Relaxed structures from a DFT study of CHNC(CH3)NC adsorbed on Ni(111)

They can include metastable forms and reference structures, such as a clean host or a free molecule. Learned potentials proposed many of the starting structures, and made any amorphous part.

A slab (C4H4N2Ni64, net moment 37.1 μB), relaxed in rev-vdW-DF2 with the first 32 atoms held:
74
Lattice="9.8909 0 0 -4.9455 8.5658 0 0 0 25" pbc="T T F"
Ni 0 0 6
Ni 2.473 0 6
Ni 4.946 0 6
Ni 7.418 0 6
Ni -1.236 2.141 6
Ni 1.236 2.141 6
Ni 3.709 2.141 6
Ni 6.182 2.141 6
Ni -2.473 4.283 6
Ni 0 4.283 6
Ni 2.473 4.283 6
Ni 4.946 4.283 6
Ni -3.709 6.424 6
Ni -1.236 6.424 6
Ni 1.236 6.424 6
Ni 3.709 6.424 6
Ni 0 1.428 8.019
Ni 2.473 1.428 8.019
Ni 4.946 1.428 8.019
Ni 7.418 1.428 8.019
Ni -1.236 3.569 8.019
Ni 1.236 3.569 8.019
Ni 3.709 3.569 8.019
Ni 6.182 3.569 8.019
Ni -2.473 5.71 8.019
Ni 0 5.71 8.019
Ni 2.473 5.71 8.019
Ni 4.946 5.71 8.019
Ni -3.709 7.852 8.019
Ni -1.236 7.852 8.019
Ni 1.236 7.852 8.019
Ni 3.709 7.852 8.019
Ni 1.244 0.718 10.045
Ni 6.185 0.703 10.025
Ni 8.663 0.71 10.031
Ni 0.021 2.847 10.049
Ni 2.485 2.849 10.035
Ni 4.94 2.834 10.015
Ni 7.424 2.852 10.026
Ni -1.22 4.994 10.024
Ni 1.261 4.988 10.047
Ni 3.718 4.997 10.005
Ni 6.202 5.005 10.014
Ni -0.001 7.132 10.027
Ni 2.482 7.131 10.031
Ni 4.962 7.136 10.043
Ni 3.707 0.717 10.052
Ni -2.484 7.131 10.059
Ni 0 0.028 12.034
Ni 7.416 0.008 12.028
Ni -1.227 2.14 12.032
Ni 6.197 2.124 12.009
Ni -2.428 4.266 12.021
Ni -0.006 4.295 12.022
Ni 5.027 4.271 11.96
Ni -1.244 6.417 12.036
Ni 1.225 6.447 12.016
Ni -2.48 8.522 12.039
Ni 0.01 8.552 12.034
Ni 3.719 2.092 12.14
Ni 2.475 4.33 12.056
Ni 3.708 6.475 12.075
Ni 1.239 2.145 12.152
Ni 6.16 6.407 12.232
C 4.809 5.587 13.295
C 2.419 2.317 13.617
N 3.006 3.547 13.699
H 2.345 1.69 14.519
N 4.515 5.139 14.489
C 3.693 4.131 14.74
C 3.54 3.588 16.121
H 3.995 2.585 16.188
H 2.478 3.488 16.394
H 4.044 4.248 16.834

A slab (C4H4N2Ni64, net moment 37.3 μB), relaxed in rev-vdW-DF2 with the first 32 atoms held:
74
Lattice="9.8909 0 0 -4.9455 8.5658 0 0 0 25" pbc="T T F"
Ni 0 0 6
Ni 2.473 0 6
Ni 4.946 0 6
Ni 7.418 0 6
Ni -1.236 2.141 6
Ni 1.236 2.141 6
Ni 3.709 2.141 6
Ni 6.182 2.141 6
Ni -2.473 4.283 6
Ni 0 4.283 6
Ni 2.473 4.283 6
Ni 4.946 4.283 6
Ni -3.709 6.424 6
Ni -1.236 6.424 6
Ni 1.236 6.424 6
Ni 3.709 6.424 6
Ni 0 1.428 8.019
Ni 2.473 1.428 8.019
Ni 4.946 1.428 8.019
Ni 7.418 1.428 8.019
Ni -1.236 3.569 8.019
Ni 1.236 3.569 8.019
Ni 3.709 3.569 8.019
Ni 6.182 3.569 8.019
Ni -2.473 5.71 8.019
Ni 0 5.71 8.019
Ni 2.473 5.71 8.019
Ni 4.946 5.71 8.019
Ni -3.709 7.852 8.019
Ni -1.236 7.852 8.019
Ni 1.236 7.852 8.019
Ni 3.709 7.852 8.019
Ni 1.245 0.708 10.019
Ni 3.723 0.711 10.045
Ni 6.178 0.709 10.047
Ni 8.656 0.707 10.02
Ni 2.484 2.846 10.036
Ni 7.418 2.846 10.036
Ni 0.005 2.852 10.026
Ni 4.951 2.853 10.031
Ni -1.231 4.994 10.03
Ni 1.241 4.993 10.03
Ni 3.713 4.992 10.03
Ni 6.189 4.992 10.031
Ni -2.451 7.129 10.039
Ni 0.006 7.135 10.035
Ni 2.462 7.127 10.039
Ni 4.951 7.132 10.03
Ni -1.231 2.131 12.024
Ni 1.243 2.132 12.024
Ni 0.008 4.237 12.024
Ni -2.468 4.274 12.025
Ni 2.483 4.275 12.023
Ni 4.953 4.323 12.038
Ni -3.698 6.423 12.028
Ni 3.714 6.422 12.027
Ni -4.938 8.562 12.026
Ni -2.51 8.56 12.002
Ni 2.525 8.557 12.003
Ni 4.953 0.02 12.123
Ni 3.7 2.179 12.108
Ni 6.208 2.18 12.114
Ni -1.231 6.367 12.113
Ni 1.248 6.366 12.115
C 4.95 1.62 13.345
C 0.008 6.41 13.604
N 0.012 7.75 13.804
H 0.007 5.733 14.473
N 4.953 1.301 14.614
C 0.01 8.561 14.892
C 0.006 8.017 16.278
H 0.884 7.374 16.446
H -0.89 7.401 16.451
H 4.965 0.275 16.999

A slab (C4H4N2Ni64, net moment 37.2 μB), relaxed in rev-vdW-DF2 with the first 32 atoms held:
74
Lattice="9.8909 0 0 -4.9455 8.5658 0 0 0 25" pbc="T T F"
Ni 0 0 6
Ni 2.473 0 6
Ni 4.946 0 6
Ni 7.418 0 6
Ni -1.236 2.141 6
Ni 1.236 2.141 6
Ni 3.709 2.141 6
Ni 6.182 2.141 6
Ni -2.473 4.283 6
Ni 0 4.283 6
Ni 2.473 4.283 6
Ni 4.946 4.283 6
Ni -3.709 6.424 6
Ni -1.236 6.424 6
Ni 1.236 6.424 6
Ni 3.709 6.424 6
Ni 0 1.428 8.019
Ni 2.473 1.428 8.019
Ni 4.946 1.428 8.019
Ni 7.418 1.428 8.019
Ni -1.236 3.569 8.019
Ni 1.236 3.569 8.019
Ni 3.709 3.569 8.019
Ni 6.182 3.569 8.019
Ni -2.473 5.71 8.019
Ni 0 5.71 8.019
Ni 2.473 5.71 8.019
Ni 4.946 5.71 8.019
Ni -3.709 7.852 8.019
Ni -1.236 7.852 8.019
Ni 1.236 7.852 8.019
Ni 3.709 7.852 8.019
Ni 1.249 0.704 10.04
Ni 3.714 0.705 10.033
Ni 6.181 0.704 10.041
Ni 8.66 0.712 10.03
Ni 0.002 2.852 10.03
Ni 2.474 2.852 10.026
Ni 4.955 2.852 10.028
Ni 7.428 2.853 10.031
Ni -1.231 5.008 10.039
Ni 1.228 4.989 10.034
Ni 3.715 4.993 10.029
Ni 6.202 4.991 10.035
Ni -2.462 7.141 10.046
Ni -0.001 7.139 10.047
Ni 2.474 7.134 10.022
Ni 4.954 7.135 10.021
Ni 1.244 2.134 12.023
Ni 6.189 2.135 12.026
Ni 8.662 2.094 12.034
Ni 3.716 2.185 12.023
Ni 2.484 4.283 12.026
Ni 4.951 4.285 12.029
Ni 1.289 6.421 12.001
Ni 3.716 6.424 12.026
Ni 6.145 6.423 12
Ni -4.931 8.558 12.026
Ni 2.472 8.557 12.027
Ni 2.487 0.055 12.125
Ni 4.947 0.055 12.126
Ni 0.037 4.23 12.1
Ni 7.397 4.231 12.103
Ni -1.228 6.377 12.122
C -1.227 4.769 13.33
C -1.229 8.53 13.624
N -1.23 7.192 13.815
H 3.716 0.638 14.496
N -1.224 5.07 14.606
C -1.224 6.373 14.896
C -1.216 6.902 16.288
H -2.1 7.534 16.469
H -0.324 7.525 16.461
H -1.217 6.071 17

A slab (C4H4N2Ni64, net moment 37.1 μB), relaxed in rev-vdW-DF2 with the first 32 atoms held:
74
Lattice="9.8909 0 0 -4.9455 8.5658 0 0 0 25" pbc="T T F"
Ni 0 0 6
Ni 2.473 0 6
Ni 4.946 0 6
Ni 7.418 0 6
Ni -1.236 2.141 6
Ni 1.236 2.141 6
Ni 3.709 2.141 6
Ni 6.182 2.141 6
Ni -2.473 4.283 6
Ni 0 4.283 6
Ni 2.473 4.283 6
Ni 4.946 4.283 6
Ni -3.709 6.424 6
Ni -1.236 6.424 6
Ni 1.236 6.424 6
Ni 3.709 6.424 6
Ni 0 1.428 8.019
Ni 2.473 1.428 8.019
Ni 4.946 1.428 8.019
Ni 7.418 1.428 8.019
Ni -1.236 3.569 8.019
Ni 1.236 3.569 8.019
Ni 3.709 3.569 8.019
Ni 6.182 3.569 8.019
Ni -2.473 5.71 8.019
Ni 0 5.71 8.019
Ni 2.473 5.71 8.019
Ni 4.946 5.71 8.019
Ni -3.709 7.852 8.019
Ni -1.236 7.852 8.019
Ni 1.236 7.852 8.019
Ni 3.709 7.852 8.019
Ni 1.254 0.7 10.049
Ni 3.709 0.705 10.045
Ni 8.665 0.701 10.024
Ni 4.956 2.842 10.043
Ni 7.421 2.834 10.014
Ni 0.006 2.852 10.026
Ni 2.481 2.85 10.031
Ni -1.22 5.012 10.015
Ni 1.247 5 10.025
Ni 3.72 4.992 10.031
Ni 6.186 4.989 10.005
Ni -2.462 7.131 10.034
Ni 2.477 7.143 10.027
Ni 4.965 7.122 10.046
Ni 6.182 0.728 10.059
Ni -0.004 7.138 10.052
Ni 4.98 0.028 12.038
Ni 7.421 0.011 12.036
Ni 9.878 -0.001 12.022
Ni -1.199 2.111 12.021
Ni 1.242 2.135 12.032
Ni 3.685 2.128 12.034
Ni -2.422 4.219 11.96
Ni 0.023 4.279 12.009
Ni 2.464 4.281 12.028
Ni 1.253 6.423 12.033
Ni 3.684 6.424 12.016
Ni 4.9 4.259 12.076
Ni -1.189 6.442 12.141
Ni 6.142 6.4 12.056
Ni 6.185 2.169 12.232
Ni -2.475 8.562 12.151
C 6.221 3.749 13.295
C -2.034 7.455 13.617
N -2.805 6.331 13.698
N 6.461 4.229 14.489
H -1.53 7.832 14.52
C -2.968 5.445 14.74
C -2.576 5.849 16.121
H -1.478 5.947 16.192
H -3.012 6.823 16.39
H -2.904 5.088 16.835

A slab (C4H4N2Ni64, net moment 37.5 μB), relaxed in rev-vdW-DF2 with the first 32 atoms held:
74
Lattice="9.8909 0 0 -4.9455 8.5658 0 0 0 25" pbc="T T F"
Ni 0 0 6
Ni 2.473 0 6
Ni 4.946 0 6
Ni 7.418 0 6
Ni -1.236 2.141 6
Ni 1.236 2.141 6
Ni 3.709 2.141 6
Ni 6.182 2.141 6
Ni -2.473 4.283 6
Ni 0 4.283 6
Ni 2.473 4.283 6
Ni 4.946 4.283 6
Ni -3.709 6.424 6
Ni -1.236 6.424 6
Ni 1.236 6.424 6
Ni 3.709 6.424 6
Ni 0 1.428 8.019
Ni 2.473 1.428 8.019
Ni 4.946 1.428 8.019
Ni 7.418 1.428 8.019
Ni -1.236 3.569 8.019
Ni 1.236 3.569 8.019
Ni 3.709 3.569 8.019
Ni 6.182 3.569 8.019
Ni -2.473 5.71 8.019
Ni 0 5.71 8.019
Ni 2.473 5.71 8.019
Ni 4.946 5.71 8.019
Ni -3.709 7.852 8.019
Ni -1.236 7.852 8.019
Ni 1.236 7.852 8.019
Ni 3.709 7.852 8.019
Ni 1.239 0.714 10.027
Ni 3.718 0.713 10.025
Ni 6.19 0.717 10.042
Ni 8.655 0.709 10.041
Ni -0.005 2.844 10.05
Ni 4.963 2.847 10.039
Ni 7.423 2.847 10.035
Ni 2.48 2.855 10.027
Ni -1.224 4.99 10.027
Ni 1.245 5.001 10.037
Ni 3.715 4.995 10.027
Ni 6.188 4.992 10.025
Ni -2.462 7.137 10.028
Ni 0.015 7.135 10.026
Ni 2.481 7.144 10.042
Ni 4.948 7.138 10.024
Ni 2.482 0 12.02
Ni 1.276 2.138 12.026
Ni 3.73 2.137 12.019
Ni -2.466 4.321 12.015
Ni 0.029 4.291 12.022
Ni 2.495 4.277 12.027
Ni 4.956 4.28 12.024
Ni -3.696 6.423 12.023
Ni -1.246 6.408 12.023
Ni 3.746 6.412 12.025
Ni -4.906 8.538 12.017
Ni -1.194 2.155 12.092
Ni 6.208 2.168 12.122
Ni 1.257 6.399 12.111
Ni -0.024 8.547 12.059
Ni 7.418 0.015 12.168
C 1.162 7.771 13.343
C 7.493 1.519 13.473
H 8.614 2.103 13.647
N 0.988 7.977 14.592
N 7.088 1.454 14.732
C 6.347 0.497 15.281
C 5.922 0.626 16.705
H 4.84 0.827 16.752
H 6.459 1.446 17.194
H 1.152 8.249 17.242
